Relaxed point defects in TaRbW4S10 (Amm2)

Each is one defect in a periodic cell, named by the atoms that it adds and removes. Nearby atoms may have rearranged, and its site needn't be the most stable one. Unless it was free, the lattice is the bulk crystal's, which may come from another functional.

W in place of one S atom (Rb3S29Ta3W13, charge +1, atomic moments summing to 0.9 μB), loosely relaxed in r2SCAN+rVV10:
48
Lattice="8.5352 0 5.5532 0 8.0093 8.3298 0 -8.0093 8.3298" pbc="T T T"
S 1.584 0.076 1.888
W 0.047 -1.609 2.773
S 1.596 -1.641 4.623
S 1.563 1.711 4.575
Rb 4.285 -0.003 5.514
W 0.037 -3.229 5.572
Ta 0.033 0.014 5.555
W 0.007 3.237 5.604
S 1.574 -3.219 7.443
S 1.598 -0.002 7.446
S 6.979 -0.044 7.416
S 1.594 3.196 7.419
W 0.024 -1.619 8.312
W 0.047 1.617 8.342
W 8.448 1.64 8.34
W 0.048 4.775 8.363
S 1.589 -1.748 10.145
W 1.722 -4.922 10.224
S 7.029 -4.814 10.185
S 7.028 -1.644 10.164
S 1.612 1.633 10.179
S 6.959 1.663 10.238
S 1.612 4.815 10.193
S 6.988 4.808 10.225
Ta 0.061 -0.028 11.114
Rb 4.292 -0.029 11.094
W 0.06 3.225 11.133
S 6.999 -6.394 12.93
S 1.565 -3.247 12.945
S 6.969 -3.162 12.932
S 7.021 6.34 12.947
S 1.613 -0.015 13.019
S 7.014 0.015 13.004
S 1.609 3.204 12.974
S 7.01 3.199 13.013
W 8.491 -4.762 13.91
W 0.037 -1.631 13.884
W 0.049 1.62 13.889
S 6.87 -4.799 15.728
S 1.591 -1.659 15.725
S 7.012 -1.638 15.708
S 7.042 1.633 15.749
S 1.588 1.673 15.781
S 7.034 4.8 15.755
Rb 4.32 -0.103 16.567
W 8.504 -3.294 16.659
Ta 0.024 -0.014 16.653
S 7.031 -0.004 18.551

W in place of one S atom (Rb3S29Ta3W13, charge -1, atomic moments summing to 0.7 μB), loosely relaxed in r2SCAN+rVV10:
48
Lattice="8.5352 0 5.5532 0 8.0093 8.3298 0 -8.0093 8.3298" pbc="T T T"
S 1.597 0.072 1.852
W 0.058 1.696 2.712
W 0.038 -1.599 2.755
S 1.604 -1.649 4.589
S 1.593 1.735 4.574
W 0.033 -3.239 5.534
Ta 0.065 0.02 5.538
Rb 4.253 0.003 5.57
Ta 8.499 0.004 5.561
S 1.634 -3.267 7.385
S 1.624 -0.007 7.445
S 1.565 3.188 7.446
S 6.998 0.045 7.482
W 0.068 -1.654 8.275
W 0.033 1.58 8.346
W 1.414 -4.19 9.862
S 7.033 1.657 10.142
S 6.979 -4.796 10.153
S 1.596 -1.749 10.193
S 7.039 -1.623 10.153
S 1.566 1.598 10.198
S 1.578 4.798 10.185
S 6.8 4.766 10.385
Rb 4.309 0.057 11.104
W 0.01 3.212 11.113
W 8.521 3.254 11.184
S 6.839 -6.479 12.861
S 6.965 -3.144 12.873
S 1.553 3.146 12.94
S 1.533 -0.053 13.021
S 7.034 -0.029 12.981
S 6.984 3.151 13.023
S 6.944 6.339 13.022
S 1.555 -3.19 13.089
W 8.424 -4.864 13.653
W 8.531 4.76 13.934
S 7.026 -4.759 15.683
S 6.996 -1.677 15.673
S 1.523 1.586 15.658
S 6.996 1.608 15.731
S 1.518 -1.651 15.754
S 6.992 4.816 15.766
Rb 4.263 -0.085 16.543
Ta 8.528 -0.06 16.68
W 8.428 -3.169 16.967
S 6.925 -0.038 18.518
W 8.49 1.567 19.395
W 8.47 -1.642 19.49

W in place of one S atom (Rb3S29Ta3W13, charge -3, atomic moments summing to 0.7 μB), relaxed in r2SCAN+rVV10:
48
Lattice="8.5352 0 5.5532 0 8.0093 8.3298 0 -8.0093 8.3298" pbc="T T T"
S 1.638 0.007 1.918
W 0.014 1.629 2.7
W 0.053 -1.623 2.77
S 1.592 -1.586 4.616
S 1.507 1.724 4.61
Rb 4.277 0.158 5.485
W 0.075 -3.217 5.553
S 1.679 -3.162 7.435
S 1.56 0.083 7.356
S 1.561 3.211 7.436
S 6.998 -0.015 7.452
W 0.117 -4.828 8.277
Ta 0.066 -7.99 8.363
W 0.022 4.791 8.385
W 1.343 -2.396 9.828
S 1.695 -4.806 10.113
S 7.024 -1.67 10.146
S 1.602 1.563 10.129
S 6.959 1.706 10.109
S 7.077 -4.823 10.175
S 1.616 4.797 10.183
S 6.79 4.856 10.4
Rb 4.238 -0.164 10.89
Ta 0.101 -0.122 11.054
Ta 8.502 0.068 11.068
W 0.071 3.2 11.109
W 8.472 3.293 11.227
S 7.057 -6.383 12.899
S 7.029 -3.255 12.899
S 6.824 0.149 12.926
S 1.638 3.192 12.937
S 1.545 -3.219 13.048
S 1.624 -0.093 12.953
S 7.006 6.41 13.017
S 6.944 3.237 13.065
W 8.464 -1.482 13.644
W 0.092 1.584 13.858
W 8.524 1.63 13.862
S 6.998 -4.853 15.626
S 7.061 -1.743 15.668
S 1.585 -1.648 15.745
S 1.667 1.587 15.671
S 7.048 1.581 15.763
S 7.026 4.784 15.773
Rb 4.361 -0.128 16.604
W 8.381 -3.396 16.966
S 7.044 -0.01 18.515
W 8.53 -1.641 19.478

S in place of one Rb atom (Rb2S31Ta3W12, charge -3), loosely relaxed in r2SCAN+rVV10:
48
Lattice="8.5352 0 5.5532 0 8.0093 8.3298 0 -8.0093 8.3298" pbc="T T T"
S 1.555 -0.06 1.86
W 0.008 -1.69 2.769
Rb 4.283 0.215 3.628
S 1.59 -1.703 4.602
S 1.535 1.581 4.611
W 0.033 -3.305 5.517
Ta 0.004 -0.083 5.54
S 1.581 -3.297 7.388
S 1.582 -0.083 7.415
S 6.97 -0.06 7.428
S 1.558 3.14 7.378
W 0.015 -1.706 8.302
W 0.015 1.542 8.307
W 8.527 1.612 8.284
W 0.007 4.727 8.32
Ta 0.004 7.95 8.314
W 0.023 -4.838 8.467
S 7.015 -4.88 10.147
S 1.57 -1.739 10.149
S 1.59 1.559 10.139
S 1.661 -4.884 10.22
S 6.985 -1.732 10.154
S 6.968 1.577 10.153
S 1.568 4.742 10.156
S 6.997 4.76 10.15
S 3.778 -4.9 10.42
W 0.002 -3.372 11.052
Rb 4.273 -0.237 11.08
Ta 0.023 -0.077 11.098
W 0.027 3.142 11.088
W 8.527 3.165 11.104
S 1.541 -3.259 12.937
S 7.015 -3.306 12.938
S 1.59 3.123 12.926
S 6.984 3.132 12.947
S 7.014 -6.383 12.951
S 1.585 -0.074 12.995
S 6.986 -0.083 12.991
S 6.959 6.309 12.952
W 0.024 1.561 13.847
W 0.007 -1.66 13.907
S 6.871 -4.883 15.746
S 1.584 -1.696 15.728
S 6.989 -1.719 15.707
S 1.574 1.597 15.728
S 6.992 1.554 15.706
S 6.996 4.727 15.72
S 6.996 -0.063 18.515

S in place of one Ta atom (Rb3S31Ta2W12, charge +3), loosely relaxed in r2SCAN+rVV10:
48
Lattice="8.5352 0 5.5532 0 8.0093 8.3298 0 -8.0093 8.3298" pbc="T T T"
S 1.543 0.039 1.947
W 0.009 -1.648 2.796
S 1.57 -1.646 4.618
S 1.562 1.64 4.653
Rb 4.303 0.098 5.513
W 0.001 -3.214 5.552
Ta 0.003 -0.008 5.568
S 1.572 -3.147 7.379
S 1.574 3.177 7.404
S 1.563 -0.004 7.465
S 7.009 0.035 7.492
W 0.011 1.622 8.34
W 0.01 4.724 8.337
W 8.533 1.624 8.397
S 0.013 7.347 8.7
S 1.528 -4.84 10.13
S 6.947 -4.753 10.137
S 6.948 4.75 10.14
S 1.558 -1.652 10.185
S 6.976 -1.643 10.162
S 1.563 1.635 10.187
S 6.968 1.635 10.211
S 1.591 4.794 10.177
W 0.008 3.24 11.119
W 8.534 3.222 11.119
Rb 4.25 -0.023 11.176
S 6.979 -6.244 12.873
S 1.58 -3.259 12.911
S 6.953 -3.135 12.927
S 1.587 3.247 12.926
S 7.001 6.303 12.877
S 6.986 0.006 13.022
S 6.975 3.178 12.965
S 1.517 0.008 13.072
W 8.522 -4.7 13.799
W 8.534 -1.617 13.899
S 1.55 -1.71 15.645
S 6.991 -4.842 15.689
S 6.966 -1.644 15.737
S 6.992 1.645 15.734
S 1.517 1.755 15.658
S 6.964 4.797 15.728
Rb 4.248 0.149 16.596
W 8.528 -3.249 16.652
Ta 8.534 -0.004 16.672
S 7.002 0.003 18.617
W 8.533 -1.727 19.382
W 8.522 1.742 19.417

S in place of one Ta atom (Rb3S31Ta2W12, charge -1), loosely relaxed in r2SCAN+rVV10:
48
Lattice="8.5352 0 5.5532 0 8.0093 8.3298 0 -8.0093 8.3298" pbc="T T T"
S 1.528 -0.012 1.931
S 1.564 -1.642 4.625
S 1.575 1.609 4.666
Rb 4.326 -0.112 5.57
W 0.001 3.182 5.575
S 1.549 -3.162 7.396
S 1.553 3.163 7.422
S 1.566 -0.01 7.477
S 6.994 -0.005 7.488
S 0.032 -7.272 7.853
W 0 -4.798 8.225
W 8.529 -1.623 8.34
W 0.001 4.763 8.335
W 0 -1.612 8.357
W 8.533 1.53 8.403
S 1.523 -4.914 10.144
S 6.982 -4.765 10.14
S 6.975 4.725 10.143
S 1.558 -1.676 10.198
S 6.961 -1.641 10.18
S 1.551 1.623 10.196
S 6.963 1.617 10.219
S 1.551 4.822 10.164
W 0.004 -3.29 11.093
W 8.532 -3.194 11.108
Rb 4.254 0.003 11.124
Ta 8.532 -0.015 11.14
S 6.697 -6.099 12.775
S 1.566 -3.288 12.921
S 1.546 3.246 12.911
S 7.02 6.322 12.911
S 6.984 -3.165 12.952
S 6.965 -0.012 13.033
S 6.978 3.168 12.972
S 1.525 -0.031 13.081
W 0.003 -1.751 13.889
W 8.53 1.595 13.905
S 1.833 1.896 15.558
S 7.014 -4.909 15.697
S 1.525 -1.692 15.692
S 6.975 4.824 15.713
S 6.979 -1.679 15.752
S 6.966 1.617 15.754
W 8.527 3.237 16.64
Ta 8.533 -0.023 16.702
Rb 4.23 -0.139 16.772
S 7.014 -0.031 18.638
W 8.534 1.718 19.478

S in place of one Ta atom (Rb3S31Ta2W12, charge -3), loosely relaxed in r2SCAN+rVV10:
48
Lattice="8.5352 0 5.5532 0 8.0093 8.3298 0 -8.0093 8.3298" pbc="T T T"
S 1.95 0.02 2.094
S 1.549 -1.665 4.613
S 1.549 1.664 4.628
Rb 4.298 0.003 5.213
S 8.528 0.026 6.442
S 1.587 -3.17 7.379
S 1.578 -0.001 7.426
S 1.585 3.174 7.384
S 6.572 0.025 7.638
W 0.001 4.753 8.246
W 0.005 -1.614 8.303
W 8.531 -1.412 8.32
W 8.528 1.421 8.334
W 0.005 1.618 8.303
S 1.503 -4.88 10.145
S 6.977 -4.806 10.145
S 1.565 1.661 10.148
S 6.972 4.805 10.147
S 1.562 -1.66 10.153
S 6.974 -1.664 10.166
S 6.972 1.665 10.184
S 1.505 4.884 10.154
Rb 4.266 0.009 10.988
W 8.533 -3.252 11.129
W 0.002 -3.233 11.111
Ta 0.004 0.004 11.092
Ta 8.531 -0.003 11.112
W 0.001 3.232 11.107
W 8.532 3.255 11.13
S 7.002 -6.328 12.913
S 1.561 -3.207 12.927
S 6.949 -3.165 12.935
S 1.56 3.205 12.922
S 6.952 3.172 12.942
S 6.994 6.327 12.911
S 1.563 -0.004 12.988
S 6.965 0.002 12.991
W 8.534 -4.746 13.79
W 0.002 1.626 13.847
S 7.029 -4.873 15.698
S 1.538 -1.677 15.69
S 6.985 -1.655 15.705
S 1.534 1.679 15.693
S 6.979 1.661 15.703
S 7.029 4.883 15.706
Rb 4.24 -0.023 16.404
S 6.973 0 18.534
W 8.534 -1.629 19.399

S in place of one Ta atom (Rb3S31Ta2W12, charge -2, atomic moments summing to 0.7 μB), loosely relaxed in r2SCAN+rVV10:
48
Lattice="8.5352 0 5.5532 0 8.0093 8.3298 0 -8.0093 8.3298" pbc="T T T"
S 1.543 -0.012 1.94
W -0.001 1.539 2.844
S 1.561 -1.649 4.628
S 1.576 1.612 4.659
Rb 4.321 -0.149 5.572
W 0.002 3.187 5.568
S 1.543 -3.171 7.405
S 1.554 3.164 7.415
S 1.566 -0.01 7.471
S 6.993 -0.004 7.481
S 0.035 -7.229 7.852
W 8.529 -1.626 8.343
W 0.002 4.76 8.335
S 1.521 -4.894 10.134
S 6.979 -4.776 10.141
S 6.967 4.732 10.147
S 1.559 -1.665 10.201
S 6.958 -1.645 10.18
S 1.553 1.628 10.188
S 6.962 1.621 10.209
S 1.553 4.824 10.163
W 0.004 -3.27 11.108
W 8.528 -3.2 11.11
Rb 4.25 0.012 11.133
Ta 8.531 -0.015 11.133
S 6.628 -6.114 12.781
S 1.578 -3.284 12.923
S 1.545 3.233 12.917
S 7.014 6.317 12.907
S 6.983 -3.169 12.96
S 6.963 -0.011 13.027
S 6.979 3.171 12.966
S 1.524 -0.014 13.078
W 8.53 -4.841 13.753
W 0.007 -1.75 13.882
W 8.534 -1.601 13.918
W 8.529 1.597 13.897
S 1.891 1.859 15.578
S 7.017 -4.888 15.689
S 1.544 -1.705 15.684
S 6.965 1.621 15.746
S 6.973 4.827 15.71
S 6.98 -1.668 15.754
W 8.528 3.241 16.631
Ta 8.533 -0.012 16.698
Rb 4.239 -0.176 16.798
S 7.017 -0.018 18.637
W 8.53 1.718 19.52

S in place of one Ta atom (Rb3S31Ta2W12, charge -4, atomic moments summing to 0.8 μB), loosely relaxed in r2SCAN+rVV10:
48
Lattice="8.5352 0 5.5532 0 8.0093 8.3298 0 -8.0093 8.3298" pbc="T T T"
S 1.988 0.003 2.057
S 1.541 -1.667 4.598
S 1.539 1.671 4.597
Rb 4.298 0.007 5.132
S 8.517 0.002 6.443
S 1.583 -3.168 7.389
S 1.577 0.001 7.408
S 1.59 3.166 7.385
S 6.529 0.012 7.584
W 0.005 -1.605 8.301
W 8.533 -1.442 8.295
W 8.526 1.442 8.292
W 0.005 1.615 8.298
W 0.004 4.724 8.273
S 6.98 -1.665 10.149
S 1.569 1.649 10.148
S 1.51 -4.862 10.178
S 6.978 -4.805 10.154
S 1.567 -1.645 10.153
S 6.98 1.671 10.153
S 6.975 4.81 10.156
S 1.513 4.864 10.179
Rb 4.276 0.02 10.966
W 0.002 -3.213 11.116
W 8.533 -3.245 11.135
Ta 0.006 0.005 11.105
Ta 8.531 0.001 11.09
W 0.002 3.218 11.112
W 8.531 3.251 11.138
S 6.999 -6.315 12.927
S 1.559 -3.204 12.935
S 6.951 -3.162 12.944
S 1.561 3.206 12.932
S 6.948 3.165 12.945
S 7.002 6.32 12.932
S 1.561 -0.001 13.01
S 6.967 0.004 12.976
W 8.532 -4.729 13.83
W 0 -1.637 13.866
W 0.003 1.641 13.865
S 7.018 -4.852 15.732
S 1.533 -1.684 15.711
S 6.982 -1.64 15.706
S 6.978 1.65 15.704
S 1.535 1.689 15.71
S 7.023 4.862 15.729
Rb 4.231 -0.025 16.381
S 6.98 0.003 18.556

S in place of one W atom (Rb3S31Ta3W11, charge -6), loosely relaxed in r2SCAN+rVV10:
48
Lattice="8.5352 0 5.5532 0 8.0093 8.3298 0 -8.0093 8.3298" pbc="T T T"
S 1.605 -0.017 1.903
W 0.004 1.622 2.7
S 1.527 -1.636 4.627
S 1.551 1.683 4.568
Rb 4.176 -0.03 5.586
W 0.001 3.309 5.571
S 1.528 -3.271 7.356
S 6.929 -0.004 7.45
S 1.587 0.088 7.408
S 1.57 3.246 7.406
W 0.005 -5.052 8.194
Ta 0.002 -7.882 8.319
W 8.526 -1.626 8.326
S 0.016 -2.225 8.716
S 6.944 -4.872 10.148
S 1.547 -4.768 10.112
S 1.556 1.655 10.139
S 6.986 1.693 10.114
S 6.985 -1.629 10.185
S 1.571 4.817 10.185
S 6.896 4.815 10.229
S 1.631 -1.628 10.286
W 8.532 -3.312 11.029
Ta 0.006 0.056 11.128
Rb 4.302 0.145 11.118
Ta 8.53 0.052 11.117
W 0.01 -3.24 11.302
S 6.795 -6.429 12.884
S 7.027 -3.265 12.927
S 1.589 3.141 12.918
S 1.651 -3.202 13.015
S 1.565 -0.001 13.013
S 6.924 0.093 12.96
S 6.959 3.252 12.953
S 6.998 6.405 12.961
W 0.007 -1.664 13.865
W 8.527 1.685 13.862
W 8.534 4.796 13.914
W 0.004 1.592 13.977
S 7.005 -4.763 15.66
S 1.543 -1.607 15.745
S 1.744 1.579 15.659
S 6.972 1.649 15.698
S 6.951 4.819 15.733
S 6.933 -1.634 15.83
W 8.53 3.219 16.64
Rb 4.319 -0.015 16.712
S 6.986 -0.002 18.567

One interstitial Rb atom (Rb7S60Ta6W24, charge +1), relaxed in r2SCAN+rVV10:
97
Lattice="-8.5352 8.0093 8.3298 -8.5352 -8.0093 8.3298 8.5352 8.0093 8.3298" pbc="T T T"
S -1.565 -0.01 1.891
W -0.014 1.618 2.764
S -1.578 1.647 4.604
S 1.534 1.637 4.604
Rb -4.268 -0.008 5.53
Ta -0.023 0.003 5.558
W -0.021 3.224 5.555
S -6.981 -6.36 7.393
S -6.979 -3.207 7.403
S -6.964 3.197 7.402
S -1.572 3.197 7.401
S 1.524 3.206 7.404
S -6.966 6.364 7.389
S -1.571 6.363 7.389
S 1.549 6.353 7.386
S -6.962 -0.01 7.458
S -1.574 -0.01 7.458
W -8.541 -4.784 8.338
W -8.521 1.612 8.328
W -0.016 1.612 8.328
W -8.521 4.783 8.336
W -0.015 4.783 8.335
Ta -8.535 8.004 8.329
Ta -0.002 8.004 8.33
Rb 4.267 8.007 8.327
S -10.106 -4.813 10.17
S -6.989 -4.812 10.179
S -10.099 -1.654 10.16
S -6.992 -1.662 10.166
S -10.094 1.641 10.161
S -6.97 1.637 10.176
S -1.567 1.637 10.175
S 1.557 1.641 10.161
S -10.087 4.803 10.172
S -6.985 4.805 10.176
S -1.552 4.805 10.176
S 1.55 4.804 10.172
S -6.979 8.008 10.225
S -1.557 8.008 10.225
S 1.564 7.999 10.221
W -8.55 -3.238 11.114
Rb -4.268 -0.155 11.07
Ta -8.541 -0.009 11.107
W -8.54 3.218 11.112
W 0.002 3.219 11.112
W -8.539 6.387 11.105
W 0.002 6.387 11.105
W 0.013 9.627 11.094
Rb -4.269 4.77 12.112
S -10.102 6.354 12.942
S 1.565 6.354 12.942
S -1.533 9.646 12.934
S 1.578 9.656 12.934
S -10.11 -3.205 12.951
S -6.993 -3.211 12.952
S -10.103 -0.007 13.002
S -6.983 -0.011 13.003
S -1.554 -0.012 13.002
S -10.096 3.196 12.953
S -7.001 3.183 12.963
S -1.538 3.183 12.962
S 1.558 3.197 12.953
S -6.989 6.388 12.961
S -1.547 6.388 12.962
W -8.547 -1.629 13.876
W -8.544 1.608 13.881
W 0.006 1.609 13.88
W -8.542 4.781 13.895
W 0.004 4.781 13.895
Ta 0.022 8.012 13.887
W 0.022 11.233 13.885
Rb -4.267 9.68 14.711
S -10.091 1.649 15.723
S -6.98 1.641 15.717
S -1.558 1.641 15.717
S -10.094 4.801 15.733
S -6.977 4.804 15.727
S -1.56 4.803 15.727
S -1.524 11.215 15.734
S -1.55 14.362 15.716
S -6.986 8.006 15.769
S -1.551 8.006 15.768
Rb -12.804 0.093 16.595
W -0.003 6.382 16.65
W -8.531 3.226 16.668
W -8.534 6.382 16.65
S -10.083 3.197 18.509
S -6.965 3.197 18.5
S -10.08 6.347 18.496
S -6.973 6.356 18.489
W -8.522 4.772 19.444
Ta -8.531 8.001 19.437
Rb -4.269 7.95 19.465
S -10.079 4.798 21.282
S -6.962 4.805 21.281
S -6.969 8.004 21.332
W -8.525 6.38 22.206

Ta in place of one W atom (Rb6S60Ta7W23, charge -1), relaxed in r2SCAN+rVV10:
96
Lattice="-8.5352 8.0093 8.3298 -8.5352 -8.0093 8.3298 8.5352 8.0093 8.3298" pbc="T T T"
S -1.561 -0.005 1.9
W 0 1.613 2.784
S -1.559 1.645 4.625
S 1.558 1.645 4.625
Rb -4.27 -0.002 5.527
W 0 3.229 5.572
S -6.963 -6.39 7.37
S -6.96 -3.171 7.38
S -6.973 0.011 7.444
S -6.977 3.203 7.396
S -1.558 3.202 7.407
S 1.558 3.202 7.406
S -6.979 6.354 7.387
S -1.559 6.361 7.394
S 1.558 6.362 7.394
S -1.562 -0.002 7.453
Ta -8.534 -4.778 8.345
W 0 1.621 8.326
W -8.536 4.776 8.334
W 0 4.781 8.343
Ta -8.535 7.999 8.335
S -10.112 -4.807 10.216
S -6.959 -4.807 10.216
S -10.088 -1.649 10.165
S -6.983 -1.648 10.165
S -10.092 1.65 10.165
S -1.558 1.647 10.166
S 1.558 1.647 10.166
S -6.979 1.65 10.165
S -10.091 4.807 10.177
S -6.98 4.807 10.176
S -1.558 4.807 10.178
S 1.558 4.808 10.178
S -6.974 8.004 10.229
S -1.562 8.012 10.221
S 1.563 8.013 10.221
W -8.535 -3.227 11.133
Ta -8.535 0 11.106
Rb -4.272 -0.003 11.076
W -8.535 3.23 11.115
W 0 3.228 11.115
W -8.535 6.385 11.106
W 0 6.393 11.094
W 0 9.634 11.095
S -10.093 6.358 12.947
S -6.978 6.358 12.947
S -1.559 6.368 12.932
S 1.559 6.368 12.932
S -1.557 9.659 12.938
S 1.557 9.66 12.938
S -10.094 -3.201 12.966
S -6.977 -3.2 12.966
S -10.096 0 13.002
S -6.975 0 13.002
S -1.562 -0.007 12.992
S -10.092 3.201 12.953
S -6.978 3.201 12.953
S -1.556 3.203 12.952
S 1.556 3.203 12.952
W -8.536 -1.622 13.883
W -8.535 1.622 13.877
W 0 1.615 13.86
W -8.535 4.777 13.894
W 0 4.791 13.877
Ta -8.535 8.007 13.891
Rb -4.266 8.007 13.856
Ta 0 8.012 13.879
W 0 11.238 13.887
S -10.093 1.649 15.718
S -6.977 1.649 15.718
S -1.572 1.62 15.7
S -10.093 4.805 15.73
S -6.977 4.806 15.73
S -1.575 4.838 15.71
S -1.559 11.212 15.726
S -1.556 14.363 15.716
S -6.974 8.007 15.783
S -1.563 8.02 15.774
Rb -12.813 0.001 16.634
Rb -4.258 0.001 16.634
W 0 6.403 16.645
W 0 9.636 16.648
Ta -8.535 0.002 16.659
W -8.535 3.228 16.667
W -8.535 6.384 16.654
S -10.094 3.202 18.504
S -6.977 3.202 18.504
S -10.093 6.357 18.494
S -6.977 6.357 18.494
W -8.535 4.777 19.442
Ta -8.535 8.004 19.433
Rb -4.263 8.007 19.407
S -10.094 4.805 21.28
S -6.977 4.805 21.28
S -6.973 8.002 21.322
W -8.535 6.383 22.199
